Relaxed structures from a DFT study of P on Si's site at the C core of the basal 30° Shockley partial in SiC (P63mc)

They can include metastable forms and reference structures, such as a clean host or a free molecule. Learned potentials proposed many of the starting structures, and made any amorphous part.

The defect in the dipole's cell (C448PSi447, charge -1), relaxed in r2SCAN:
896
Lattice="19.1785 -20.1684 -0.681 18.2296 20.1684 0.7312 0 0 12.3107" pbc="T T T"
Si 20.819 -2.2 0.13
C 15.398 -0.331 0.068
P 11.775 0.243 0.11
C 17.266 -17.957 0.193
Si 20.835 -17.334 0.197
C 20.898 -5.353 0.241
Si 19.106 -4.729 0.226
C 19.055 -2.834 0.154
C 24.433 -2.801 0.184
Si 15.484 -2.22 0.182
Si 26.209 -2.138 0.197
C 15.55 -15.434 0.286
C 20.885 -15.442 0.251
Si 19.113 -14.809 0.261
C 19.14 -12.913 0.291
C 24.499 -12.925 0.316
Si 15.584 -12.286 0.324
Si 20.925 -12.29 0.292
C 15.592 -10.402 0.322
C 20.932 -10.398 0.303
Si 17.368 -9.77 0.301
Si 22.714 -9.764 0.324
C 17.361 -7.878 0.282
C 22.707 -7.862 0.317
Si 15.58 -7.257 0.296
Si 20.919 -7.244 0.283
C 15.561 -5.373 0.267
Si 13.777 -4.751 0.304
Si 24.474 -4.697 0.278
C 13.735 -2.86 0.259
C 13.805 -12.903 0.364
C 10.258 -10.388 0.426
C 26.288 -10.406 0.385
Si 12.036 -9.768 0.374
C 12.033 -7.887 0.353
Si 10.255 -7.268 0.412
Si 26.285 -7.214 0.393
C 10.254 -5.396 0.42
C 26.281 -5.301 0.359
Si 10.25 -2.263 0.435
Si 28.071 -9.773 0.452
C 28.067 -7.859 0.478
Si 8.486 -4.762 0.504
Si 29.895 -4.701 0.544
C 10.281 -0.449 0.465
C 31.672 -5.353 0.598
C 8.49 -2.885 0.562
C 29.939 -2.803 0.604
C 3.223 -2.842 0.667
Si 5.008 -2.216 0.651
Si 31.752 -2.193 0.691
C 5.084 -0.323 0.745
Si 8.664 0.26 0.713
C 31.878 -0.298 0.838
Si 3.333 0.311 0.775
Si 35.418 0.321 0.84
Si 30.141 0.344 0.911
C 3.423 2.203 0.876
Si 7.038 2.792 0.946
C 8.819 2.139 1.012
C 30.201 2.242 1.026
Si 33.738 2.845 0.963
C 7.082 4.691 1.002
Si 5.3 5.338 0.967
Si 7.112 7.855 1.042
Si 28.48 2.973 1.142
Si 10.695 5.283 1.125
Si 32.016 5.376 1.07
C 10.691 7.203 1.126
C 28.49 4.828 1.163
Si 26.71 5.423 1.24
C 26.709 7.299 1.232
Si 12.472 7.846 1.207
Si 28.488 7.909 1.172
C 12.465 9.749 1.217
Si 24.928 10.406 1.227
C 24.931 12.286 1.222
Si 12.472 12.92 1.249
C 25 2.253 1.315
C 12.496 4.666 1.255
C 23.184 4.754 1.322
Si 16.079 5.347 1.328
Si 21.406 5.374 1.342
C 16.054 7.244 1.284
C 21.385 7.266 1.309
Si 17.829 7.875 1.305
Si 23.155 7.9 1.284
C 17.819 9.765 1.293
C 23.151 9.779 1.266
Si 14.248 10.386 1.263
Si 19.598 10.4 1.293
C 14.253 12.288 1.283
C 19.604 12.293 1.301
Si 17.828 12.915 1.31
Si 23.161 12.916 1.27
C 17.852 14.804 1.341
C 23.177 14.797 1.301
Si 16.081 15.437 1.34
Si 21.414 15.435 1.338
Si 25.075 0.353 1.436
C 14.355 2.188 1.423
C 19.711 2.216 1.426
Si 12.532 2.767 1.369
Si 17.921 2.836 1.425
Si 23.225 2.866 1.371
C 17.868 4.726 1.358
C 16.13 17.333 1.402
Si 17.921 17.964 1.419
C 23.345 -0.298 1.525
Si 19.809 0.32 1.53
C 17.997 19.859 1.499
C 12.73 -0.334 1.649
C 18.062 -0.321 1.567
Si 14.496 0.298 1.592
C 19.928 -17.959 1.722
Si 18.165 -17.329 1.741
C 16.396 -2.846 1.722
C 21.733 -2.823 1.692
Si 18.151 -2.21 1.679
Si 23.502 -2.182 1.688
C 18.213 -15.439 1.795
Si 16.445 -14.805 1.824
Si 21.79 -14.814 1.8
C 21.816 -12.915 1.83
Si 18.251 -12.289 1.834
C 18.26 -10.401 1.839
Si 20.039 -9.768 1.838
C 14.699 -7.884 1.845
C 20.031 -7.872 1.824
Si 18.248 -7.252 1.814
C 18.227 -5.365 1.777
C 23.583 -5.335 1.819
Si 16.441 -4.738 1.787
Si 21.783 -4.719 1.774
C 27.207 -2.722 1.816
Si 12.837 -2.245 1.798
C 16.47 -12.912 1.854
Si 12.923 -12.273 1.913
Si 23.606 -12.295 1.852
C 12.928 -10.396 1.904
C 23.61 -10.397 1.87
Si 14.704 -9.771 1.866
Si 25.394 -9.763 1.915
C 25.388 -7.85 1.921
Si 12.918 -7.269 1.881
Si 23.598 -7.232 1.861
C 12.907 -5.392 1.864
Si 27.191 -4.656 1.904
Si 9.365 -9.768 1.972
C 9.364 -7.894 1.958
Si 7.591 -7.267 2.021
Si 28.966 -7.227 2.035
C 7.598 -5.395 2.047
Si 11.129 -4.772 1.953
C 11.102 -2.889 1.981
C 28.975 -5.32 2.052
Si 5.839 -4.744 2.109
Si 7.651 -2.24 2.135
Si 29.051 -2.161 2.145
Si 32.581 -4.724 2.161
C 5.867 -2.855 2.173
C 32.63 -2.827 2.229
Si 2.35 -2.207 2.218
Si 34.43 -2.202 2.268
C 7.751 -0.351 2.252
C 2.42 -0.312 2.294
Si 0.667 0.318 2.317
Si 5.996 0.291 2.302
Si 27.635 0.55 2.348
C 34.516 -0.307 2.367
Si 32.76 0.329 2.403
Si 4.337 2.822 2.436
C 29.273 -0.294 2.456
C 6.109 2.183 2.454
C 32.842 2.219 2.497
C 4.388 4.717 2.491
Si 9.769 2.723 2.624
Si 31.091 2.862 2.567
C 9.79 4.645 2.633
C 31.124 4.751 2.615
Si 7.998 5.306 2.564
C 8.007 7.22 2.588
C 27.62 2.369 2.705
Si 29.369 5.42 2.694
C 29.376 7.297 2.703
Si 9.793 7.842 2.655
C 9.788 9.751 2.681
Si 11.569 10.388 2.747
Si 25.852 2.919 2.825
C 25.828 4.792 2.798
Si 13.394 5.319 2.799
Si 24.055 5.399 2.844
C 13.375 7.224 2.76
C 24.044 7.283 2.821
Si 15.154 7.862 2.811
Si 20.495 7.886 2.846
Si 25.818 7.908 2.777
C 15.144 9.756 2.807
C 20.487 9.771 2.83
C 25.816 9.78 2.758
Si 16.926 10.393 2.83
Si 22.264 10.406 2.81
C 11.57 12.297 2.773
C 16.931 12.29 2.843
C 22.269 12.293 2.811
Si 15.153 12.913 2.832
Si 20.497 12.917 2.84
C 11.603 2.129 2.893
C 22.36 2.23 2.929
C 15.194 4.712 2.867
C 20.53 4.737 2.893
Si 18.747 5.361 2.889
C 18.723 7.255 2.85
C 15.177 14.806 2.863
C 20.517 14.803 2.871
Si 18.75 15.437 2.889
C 18.794 17.33 2.947
C 26.055 -0.248 2.99
Si 22.449 0.335 3.044
C 17.047 2.206 2.974
Si 15.246 2.822 2.951
Si 20.58 2.848 2.951
C 15.425 -0.335 3.128
C 20.704 -0.311 3.089
Si 17.163 0.311 3.087
C 19.055 -2.834 3.233
Si 20.817 -2.199 3.21
Si 11.763 0.24 3.249
C 17.266 -17.956 3.27
Si 20.832 -17.333 3.275
C 20.884 -15.441 3.329
Si 19.111 -14.809 3.339
C 15.569 -5.377 3.343
C 20.898 -5.354 3.319
Si 19.106 -4.729 3.305
C 13.759 -2.866 3.323
C 24.449 -2.788 3.261
Si 15.502 -2.223 3.253
Si 26.236 -2.118 3.28
C 15.551 -15.434 3.363
C 13.805 -12.903 3.441
C 19.139 -12.913 3.369
C 24.498 -12.924 3.394
Si 15.585 -12.288 3.401
Si 20.925 -12.29 3.37
C 15.593 -10.405 3.399
C 20.932 -10.398 3.38
Si 17.37 -9.772 3.378
Si 22.714 -9.765 3.402
C 12.035 -7.895 3.431
C 17.365 -7.88 3.359
C 22.706 -7.863 3.395
Si 15.585 -7.261 3.374
Si 20.919 -7.245 3.361
C 26.283 -5.301 3.435
Si 13.788 -4.759 3.378
Si 24.48 -4.691 3.355
C 10.256 -10.389 3.504
C 26.288 -10.405 3.464
Si 12.037 -9.774 3.451
Si 28.071 -9.772 3.53
Si 10.252 -7.288 3.486
Si 26.286 -7.214 3.469
C 10.248 -5.427 3.494
C 28.067 -7.858 3.555
Si 8.478 -4.785 3.586
Si 29.893 -4.702 3.627
Si 10.236 -2.324 3.593
C 31.672 -5.353 3.676
C 8.474 -2.915 3.652
C 3.214 -2.844 3.743
C 29.935 -2.805 3.695
Si 4.995 -2.217 3.728
Si 31.747 -2.188 3.776
C 5.059 -0.324 3.812
Si 3.317 0.312 3.845
C 31.858 -0.294 3.934
Si 8.578 0.254 3.866
Si 35.419 0.321 3.916
Si 30.101 0.352 4.006
C 3.418 2.204 3.954
Si 7.031 2.797 4.031
Si 33.738 2.846 4.039
Si 5.298 5.341 4.047
C 8.809 2.135 4.096
C 30.204 2.24 4.11
C 7.079 4.694 4.081
Si 32.017 5.376 4.147
Si 7.111 7.856 4.121
C 10.212 -0.515 4.15
Si 28.474 2.929 4.229
C 28.486 4.804 4.245
Si 10.698 5.29 4.201
C 10.691 7.208 4.203
Si 28.487 7.909 4.25
C 12.504 4.682 4.329
Si 26.712 5.417 4.318
C 26.709 7.296 4.309
Si 12.473 7.847 4.284
C 12.465 9.75 4.294
C 23.15 9.778 4.343
Si 14.249 10.387 4.34
Si 24.928 10.405 4.305
C 24.93 12.285 4.3
Si 12.472 12.92 4.327
Si 23.16 12.913 4.347
C 24.999 2.262 4.39
Si 12.536 2.784 4.423
Si 23.225 2.866 4.446
C 17.868 4.726 4.436
C 23.183 4.754 4.399
Si 16.078 5.347 4.405
Si 21.405 5.374 4.419
C 16.053 7.245 4.362
C 21.385 7.266 4.387
Si 17.828 7.875 4.382
Si 23.154 7.899 4.362
C 17.819 9.765 4.371
Si 19.598 10.4 4.371
C 14.253 12.289 4.361
C 19.604 12.292 4.378
Si 17.828 12.915 4.387
C 17.852 14.804 4.419
C 23.173 14.794 4.377
Si 16.081 15.437 4.418
Si 21.411 15.434 4.415
Si 25.113 0.37 4.498
C 14.363 2.189 4.49
C 19.711 2.216 4.505
Si 17.922 2.836 4.504
C 16.13 17.332 4.478
Si 17.92 17.964 4.496
C 23.364 -0.289 4.586
Si 14.538 0.293 4.648
Si 19.806 0.32 4.612
C 17.996 19.859 4.574
C 12.847 -0.37 4.709
C 18.058 -0.32 4.65
C 19.925 -17.958 4.8
Si 18.163 -17.329 4.819
C 16.397 -2.845 4.803
C 21.735 -2.82 4.768
Si 18.151 -2.209 4.76
Si 23.506 -2.174 4.761
C 18.212 -15.439 4.873
Si 16.444 -14.805 4.903
Si 21.788 -14.812 4.878
C 16.469 -12.912 4.933
C 21.816 -12.913 4.908
Si 18.25 -12.289 4.913
Si 23.606 -12.296 4.931
C 18.26 -10.402 4.917
C 23.61 -10.397 4.948
Si 14.708 -9.777 4.943
Si 20.039 -9.768 4.916
C 14.708 -7.895 4.922
C 20.032 -7.872 4.902
Si 18.248 -7.253 4.893
Si 23.599 -7.232 4.937
C 12.932 -5.422 4.938
C 18.228 -5.365 4.855
C 23.584 -5.335 4.893
Si 16.442 -4.738 4.866
Si 21.785 -4.717 4.851
C 27.198 -2.732 4.898
Si 12.874 -2.264 4.868
Si 12.924 -12.273 4.99
C 12.929 -10.398 4.983
Si 25.394 -9.763 4.993
C 9.363 -7.898 5.039
C 25.389 -7.849 4.998
Si 12.931 -7.286 4.958
Si 11.155 -4.839 5.015
Si 27.189 -4.66 4.982
C 11.17 -3.013 5.015
Si 9.365 -9.771 5.052
Si 7.59 -7.273 5.102
Si 28.965 -7.229 5.113
C 7.592 -5.403 5.128
C 28.973 -5.324 5.131
Si 5.831 -4.751 5.187
Si 32.583 -4.726 5.238
C 5.842 -2.867 5.249
Si 7.608 -2.244 5.212
Si 29.022 -2.149 5.224
C 32.635 -2.83 5.305
Si 2.347 -2.207 5.296
Si 34.433 -2.202 5.345
C 7.617 -0.356 5.33
C 2.414 -0.312 5.372
C 34.524 -0.307 5.442
Si 0.663 0.318 5.395
Si 5.927 0.298 5.385
C 29.161 -0.263 5.517
Si 32.773 0.33 5.472
C 6.095 2.187 5.533
Si 4.33 2.828 5.515
C 32.846 2.221 5.574
Si 31.095 2.864 5.641
C 4.385 4.721 5.569
Si 8.003 5.303 5.641
Si 9.795 2.723 5.696
C 9.797 4.646 5.707
C 31.125 4.752 5.692
C 8.008 7.219 5.665
Si 9.793 7.844 5.733
C 27.591 2.373 5.779
Si 29.371 5.422 5.763
C 13.376 7.228 5.838
C 29.377 7.298 5.777
C 9.788 9.752 5.759
C 25.815 9.779 5.836
Si 11.57 10.387 5.824
C 10.251 -0.524 5.904
Si 25.838 2.93 5.9
C 15.193 4.712 5.946
C 25.822 4.799 5.877
Si 13.395 5.323 5.878
Si 24.051 5.402 5.922
C 18.722 7.255 5.928
C 24.042 7.285 5.899
Si 15.154 7.863 5.889
Si 20.494 7.885 5.924
Si 25.817 7.906 5.854
C 15.144 9.757 5.885
C 20.487 9.771 5.908
Si 16.926 10.393 5.907
Si 22.264 10.405 5.888
C 11.57 12.297 5.851
C 16.932 12.29 5.921
C 22.269 12.292 5.89
Si 15.153 12.913 5.91
Si 20.497 12.917 5.918
C 15.178 14.805 5.941
C 20.516 14.802 5.95
C 25.948 -0.285 6.046
C 11.644 2.149 5.953
C 22.363 2.23 6.007
Si 15.242 2.821 6.025
Si 20.581 2.847 6.029
C 20.53 4.736 5.971
Si 18.747 5.36 5.967
Si 18.749 15.436 5.967
C 18.791 17.33 6.025
Si 22.459 0.335 6.114
Si 27.59 0.554 6.142
C 17.044 2.207 6.053
C 15.42 -0.331 6.221
C 20.709 -0.311 6.167
Si 11.879 0.254 6.181
Si 17.157 0.311 6.175
C 17.265 -17.957 6.349
C 19.054 -2.833 6.313
C 24.433 -2.801 6.34
Si 15.5 -2.219 6.336
Si 20.818 -2.199 6.288
Si 20.829 -17.331 6.353
C 15.55 -15.434 6.442
C 20.882 -15.44 6.407
Si 19.111 -14.808 6.417
C 19.139 -12.912 6.447
Si 20.925 -12.29 6.448
C 17.365 -7.88 6.438
Si 20.919 -7.244 6.439
C 15.57 -5.377 6.422
C 20.899 -5.353 6.397
Si 19.106 -4.728 6.383
Si 24.474 -4.697 6.433
C 13.761 -2.869 6.411
Si 26.209 -2.138 6.352
C 13.805 -12.903 6.52
C 24.501 -12.928 6.471
Si 15.584 -12.288 6.48
C 15.593 -10.405 6.479
C 20.932 -10.398 6.459
C 26.288 -10.406 6.541
Si 12.037 -9.773 6.53
Si 17.37 -9.772 6.457
Si 22.714 -9.764 6.48
C 12.036 -7.895 6.509
C 22.707 -7.862 6.473
Si 15.585 -7.261 6.452
Si 26.285 -7.214 6.548
C 26.281 -5.301 6.514
Si 13.789 -4.759 6.458
Si 10.264 -2.323 6.502
C 10.257 -10.39 6.583
Si 28.071 -9.773 6.608
C 28.067 -7.858 6.634
Si 10.252 -7.288 6.568
C 10.25 -5.428 6.568
Si 8.484 -4.777 6.656
Si 29.895 -4.701 6.7
C 8.49 -2.902 6.702
C 31.673 -5.353 6.753
C 3.209 -2.845 6.822
C 29.939 -2.803 6.76
Si 4.988 -2.217 6.809
Si 31.753 -2.193 6.847
Si 8.683 0.217 6.817
C 5.032 -0.325 6.899
Si 3.304 0.314 6.93
C 31.878 -0.298 6.993
Si 35.417 0.321 6.996
C 3.414 2.206 7.032
Si 30.142 0.344 7.066
Si 7.051 2.775 7.102
Si 33.737 2.846 7.118
Si 5.304 5.333 7.123
C 8.848 2.106 7.158
C 30.201 2.242 7.181
C 7.09 4.68 7.156
Si 32.016 5.375 7.225
Si 7.112 7.855 7.198
Si 28.48 2.973 7.298
C 28.49 4.828 7.319
Si 10.698 5.29 7.28
C 10.691 7.209 7.281
Si 28.487 7.907 7.328
C 12.503 4.687 7.409
Si 26.71 5.422 7.396
C 16.053 7.244 7.44
C 26.708 7.299 7.387
Si 12.472 7.846 7.363
Si 23.154 7.899 7.44
C 12.466 9.749 7.373
C 17.818 9.764 7.449
C 23.15 9.778 7.422
Si 14.249 10.386 7.418
Si 19.597 10.4 7.449
Si 24.928 10.403 7.384
C 14.253 12.288 7.439
C 24.929 12.282 7.38
Si 12.473 12.92 7.405
Si 23.16 12.912 7.426
C 25 2.253 7.471
Si 12.535 2.791 7.499
Si 23.225 2.866 7.527
C 17.866 4.725 7.514
C 23.183 4.753 7.477
Si 16.076 5.347 7.483
Si 21.405 5.374 7.498
C 21.385 7.265 7.465
Si 17.828 7.875 7.46
C 19.604 12.292 7.457
Si 17.828 12.915 7.465
C 17.851 14.804 7.497
C 23.172 14.791 7.457
Si 16.081 15.437 7.496
Si 21.409 15.433 7.494
Si 25.074 0.353 7.592
C 14.355 2.191 7.57
C 19.708 2.216 7.583
Si 17.919 2.835 7.581
C 16.129 17.333 7.558
Si 17.92 17.964 7.576
C 18.053 -0.32 7.733
C 23.345 -0.298 7.681
Si 14.482 0.295 7.728
Si 19.804 0.32 7.691
C 17.995 19.859 7.655
C 21.732 -2.823 7.849
Si 18.147 -2.209 7.84
Si 23.502 -2.182 7.844
C 12.747 -0.353 7.791
C 19.926 -17.958 7.879
Si 18.164 -17.329 7.897
C 18.226 -5.363 7.934
Si 16.439 -4.736 7.946
Si 21.783 -4.718 7.93
C 16.391 -2.842 7.886
Si 12.839 -2.239 7.936
C 18.212 -15.439 7.95
Si 16.445 -14.804 7.981
Si 21.791 -14.814 7.955
C 16.469 -12.912 8.011
C 21.817 -12.915 7.985
Si 18.251 -12.289 7.991
Si 23.607 -12.297 8.008
C 18.259 -10.401 7.996
C 23.61 -10.398 8.025
Si 14.704 -9.772 8.021
Si 20.038 -9.768 7.994
C 14.701 -7.886 8
C 20.031 -7.871 7.98
Si 12.922 -7.269 8.035
Si 18.247 -7.251 7.971
Si 23.598 -7.232 8.017
C 12.914 -5.396 8.016
C 23.583 -5.335 7.975
C 27.207 -2.722 7.972
Si 12.923 -12.272 8.07
C 12.928 -10.396 8.062
Si 9.365 -9.768 8.132
Si 25.394 -9.764 8.071
C 9.364 -7.894 8.119
C 25.388 -7.85 8.076
Si 11.135 -4.779 8.079
Si 27.192 -4.657 8.059
C 11.118 -2.912 8.056
Si 7.591 -7.268 8.179
Si 28.966 -7.227 8.19
C 7.597 -5.397 8.202
C 28.976 -5.32 8.207
Si 5.837 -4.745 8.262
Si 32.581 -4.724 8.317
C 5.86 -2.86 8.319
Si 7.642 -2.236 8.277
Si 29.051 -2.161 8.3
C 32.63 -2.827 8.385
Si 2.348 -2.207 8.376
Si 34.43 -2.202 8.424
C 7.696 -0.356 8.351
Si 5.972 0.289 8.431
C 2.413 -0.313 8.457
C 34.517 -0.306 8.524
Si 0.664 0.318 8.477
Si 27.636 0.55 8.503
C 29.273 -0.294 8.611
Si 32.76 0.329 8.559
C 6.108 2.18 8.604
Si 4.339 2.822 8.589
C 4.389 4.717 8.646
C 32.842 2.219 8.652
Si 31.091 2.862 8.722
Si 8.004 5.3 8.718
C 8.008 7.217 8.742
Si 9.793 2.711 8.773
C 9.795 4.641 8.783
C 31.124 4.751 8.77
Si 29.369 5.42 8.85
Si 9.793 7.842 8.811
C 9.788 9.751 8.837
C 27.62 2.369 8.861
C 13.375 7.224 8.92
C 29.376 7.297 8.859
Si 25.818 7.907 8.933
C 25.816 9.78 8.915
Si 11.57 10.387 8.902
C 11.57 12.297 8.929
C 11.635 2.161 9.033
Si 25.852 2.919 8.98
C 15.191 4.71 9.025
C 20.529 4.736 9.049
C 25.828 4.792 8.953
Si 13.392 5.318 8.959
Si 18.746 5.36 9.045
Si 24.055 5.399 9
C 18.722 7.255 9.006
C 24.044 7.283 8.976
Si 15.153 7.861 8.968
Si 20.494 7.886 9.002
C 15.144 9.756 8.963
C 20.487 9.771 8.986
Si 16.925 10.392 8.985
Si 22.263 10.406 8.966
C 16.931 12.29 8.999
C 22.269 12.292 8.969
Si 15.153 12.913 8.987
Si 20.497 12.917 8.997
C 15.177 14.806 9.019
C 20.516 14.802 9.029
Si 18.75 15.436 9.046
C 26.055 -0.248 9.145
C 17.039 2.205 9.131
C 22.358 2.23 9.085
Si 15.239 2.819 9.103
Si 20.578 2.848 9.107
C 18.792 17.33 9.105
C 20.702 -0.312 9.246
Si 22.447 0.335 9.2
C 15.379 -0.33 9.301
Si 11.771 0.267 9.287
Si 17.136 0.31 9.252
C 17.266 -17.957 9.426
Si 20.835 -17.334 9.43
C 19.052 -2.834 9.392
C 24.45 -2.788 9.416
Si 15.481 -2.217 9.414
Si 20.815 -2.199 9.367
Si 26.237 -2.119 9.436
C 10.202 -0.485 9.432
C 15.551 -15.434 9.519
C 20.885 -15.442 9.484
Si 19.112 -14.809 9.494
C 19.14 -12.913 9.525
C 24.5 -12.927 9.549
Si 20.925 -12.29 9.525
C 20.932 -10.398 9.536
Si 17.368 -9.77 9.534
C 17.361 -7.877 9.515
Si 15.58 -7.255 9.529
Si 20.918 -7.245 9.517
C 15.56 -5.37 9.499
C 20.897 -5.354 9.475
Si 13.775 -4.744 9.537
Si 19.104 -4.728 9.461
Si 24.48 -4.691 9.51
C 13.73 -2.846 9.49
C 13.806 -12.903 9.597
Si 15.584 -12.286 9.557
C 15.592 -10.402 9.556
C 26.289 -10.407 9.619
Si 12.036 -9.768 9.607
Si 22.714 -9.765 9.557
C 12.034 -7.888 9.586
C 22.706 -7.863 9.551
Si 10.255 -7.269 9.642
Si 26.286 -7.214 9.625
C 10.254 -5.401 9.642
C 26.284 -5.301 9.59
Si 10.234 -2.257 9.612
C 10.257 -10.387 9.661
Si 28.071 -9.773 9.685
C 28.067 -7.859 9.71
Si 8.483 -4.765 9.734
C 31.672 -5.353 9.832
Si 29.894 -4.702 9.782
C 8.48 -2.901 9.786
C 29.935 -2.805 9.85
C 3.22 -2.843 9.899
Si 5.006 -2.217 9.882
Si 31.747 -2.188 9.931
Si 8.659 0.235 9.925
C 5.074 -0.324 9.968
Si 3.328 0.311 10.004
C 31.858 -0.294 10.09
Si 35.42 0.321 10.074
C 3.422 2.203 10.108
Si 30.101 0.352 10.162
C 8.826 2.126 10.238
Si 7.045 2.785 10.178
Si 33.738 2.846 10.195
C 7.085 4.687 10.233
Si 5.302 5.336 10.201
C 30.204 2.24 10.266
Si 32.017 5.376 10.303
Si 7.113 7.854 10.275
Si 28.474 2.929 10.385
C 28.486 4.804 10.4
Si 10.697 5.282 10.355
C 10.691 7.203 10.359
Si 12.472 7.845 10.441
Si 28.487 7.911 10.406
C 24.999 2.262 10.545
C 12.5 4.671 10.497
Si 26.712 5.418 10.474
C 16.053 7.243 10.518
C 21.385 7.266 10.542
C 26.71 7.297 10.465
Si 17.828 7.875 10.538
Si 23.155 7.9 10.517
C 12.465 9.748 10.451
C 17.818 9.764 10.526
C 23.151 9.779 10.499
Si 14.248 10.386 10.496
Si 19.597 10.4 10.527
Si 24.928 10.407 10.461
C 14.253 12.288 10.516
C 19.603 12.292 10.535
C 24.931 12.287 10.457
Si 12.472 12.919 10.482
Si 17.828 12.914 10.543
Si 23.162 12.915 10.503
C 23.177 14.796 10.534
Si 12.538 2.769 10.572
Si 23.226 2.867 10.601
C 17.866 4.725 10.592
C 23.183 4.755 10.554
Si 16.076 5.346 10.561
Si 21.406 5.374 10.575
C 17.852 14.804 10.575
Si 16.081 15.437 10.574
Si 21.414 15.435 10.571
C 16.13 17.332 10.635
C 23.365 -0.289 10.741
Si 25.114 0.37 10.652
C 14.356 2.19 10.654
C 19.707 2.215 10.661
Si 17.917 2.835 10.659
Si 17.921 17.964 10.654
C 17.997 19.859 10.734
C 18.047 -0.321 10.806
Si 14.477 0.3 10.833
Si 19.799 0.319 10.766
C 21.736 -2.82 10.923
Si 18.143 -2.21 10.916
Si 23.507 -2.174 10.916
C 12.725 -0.331 10.946
C 19.929 -17.96 10.956
Si 18.166 -17.33 10.974
C 18.213 -15.439 11.028
Si 21.79 -14.814 11.033
Si 18.245 -7.251 11.048
C 18.223 -5.363 11.011
C 23.584 -5.336 11.049
Si 16.435 -4.735 11.022
Si 21.785 -4.717 11.006
C 16.384 -2.842 10.96
Si 12.825 -2.241 11.035
Si 16.445 -14.805 11.058
C 16.469 -12.912 11.088
C 21.817 -12.915 11.063
Si 12.924 -12.271 11.146
Si 18.251 -12.289 11.068
Si 23.606 -12.296 11.085
C 12.928 -10.394 11.138
C 18.259 -10.401 11.072
C 23.61 -10.397 11.103
Si 14.703 -9.769 11.099
Si 20.038 -9.768 11.071
Si 25.394 -9.763 11.148
C 14.699 -7.883 11.077
C 20.03 -7.871 11.057
Si 12.919 -7.265 11.113
Si 23.599 -7.232 11.092
C 12.908 -5.39 11.095
Si 27.189 -4.66 11.138
C 27.198 -2.733 11.053
Si 9.367 -9.762 11.208
C 9.367 -7.884 11.194
C 25.389 -7.849 11.153
Si 11.13 -4.766 11.168
C 11.103 -2.905 11.167
Si 7.593 -7.263 11.257
Si 28.965 -7.229 11.268
C 7.6 -5.392 11.283
C 28.973 -5.324 11.286
Si 5.84 -4.742 11.341
Si 32.583 -4.726 11.393
C 5.864 -2.857 11.402
Si 7.645 -2.229 11.357
Si 29.022 -2.149 11.379
C 32.635 -2.829 11.46
Si 2.355 -2.207 11.453
Si 34.433 -2.202 11.5
C 2.428 -0.312 11.532
C 7.708 -0.346 11.465
Si 5.986 0.293 11.523
C 34.524 -0.307 11.598
Si 0.672 0.317 11.553
Si 32.772 0.33 11.628
C 29.161 -0.263 11.672
C 6.107 2.185 11.684
C 32.846 2.221 11.73
Si 4.339 2.823 11.667
C 4.388 4.717 11.724
Si 9.769 2.705 11.846
Si 31.095 2.864 11.796
C 31.125 4.752 11.847
Si 8.002 5.298 11.795
C 8.01 7.215 11.82
C 27.591 2.373 11.934
C 9.801 4.632 11.863
Si 29.371 5.423 11.919
C 29.377 7.298 11.933
Si 9.794 7.84 11.888
C 9.788 9.75 11.914
C 25.822 4.799 12.032
Si 13.392 5.316 12.037
C 13.374 7.222 11.996
Si 15.153 7.861 12.045
Si 25.819 7.909 12.009
C 15.143 9.755 12.041
C 25.818 9.783 11.991
Si 11.569 10.387 11.98
Si 22.264 10.406 12.043
C 11.569 12.296 12.006
C 22.269 12.294 12.046
C 11.635 2.088 12.134
Si 25.838 2.93 12.055
C 15.192 4.711 12.104
C 20.53 4.736 12.125
Si 18.747 5.361 12.122
Si 24.052 5.403 12.077
C 18.723 7.255 12.083
C 24.043 7.286 12.054
Si 20.495 7.886 12.079
C 20.487 9.771 12.063
Si 16.925 10.392 12.063
C 16.931 12.289 12.077
Si 15.153 12.912 12.065
Si 20.497 12.918 12.074
C 15.178 14.805 12.097
C 20.518 14.803 12.106
Si 18.751 15.437 12.123
C 25.949 -0.285 12.201
C 17.039 2.206 12.211
C 22.363 2.23 12.161
Si 15.239 2.822 12.186
Si 20.581 2.847 12.183
C 18.796 17.331 12.182
C 20.711 -0.311 12.318
Si 17.146 0.31 12.329
Si 22.459 0.335 12.267
Si 27.59 0.554 12.297
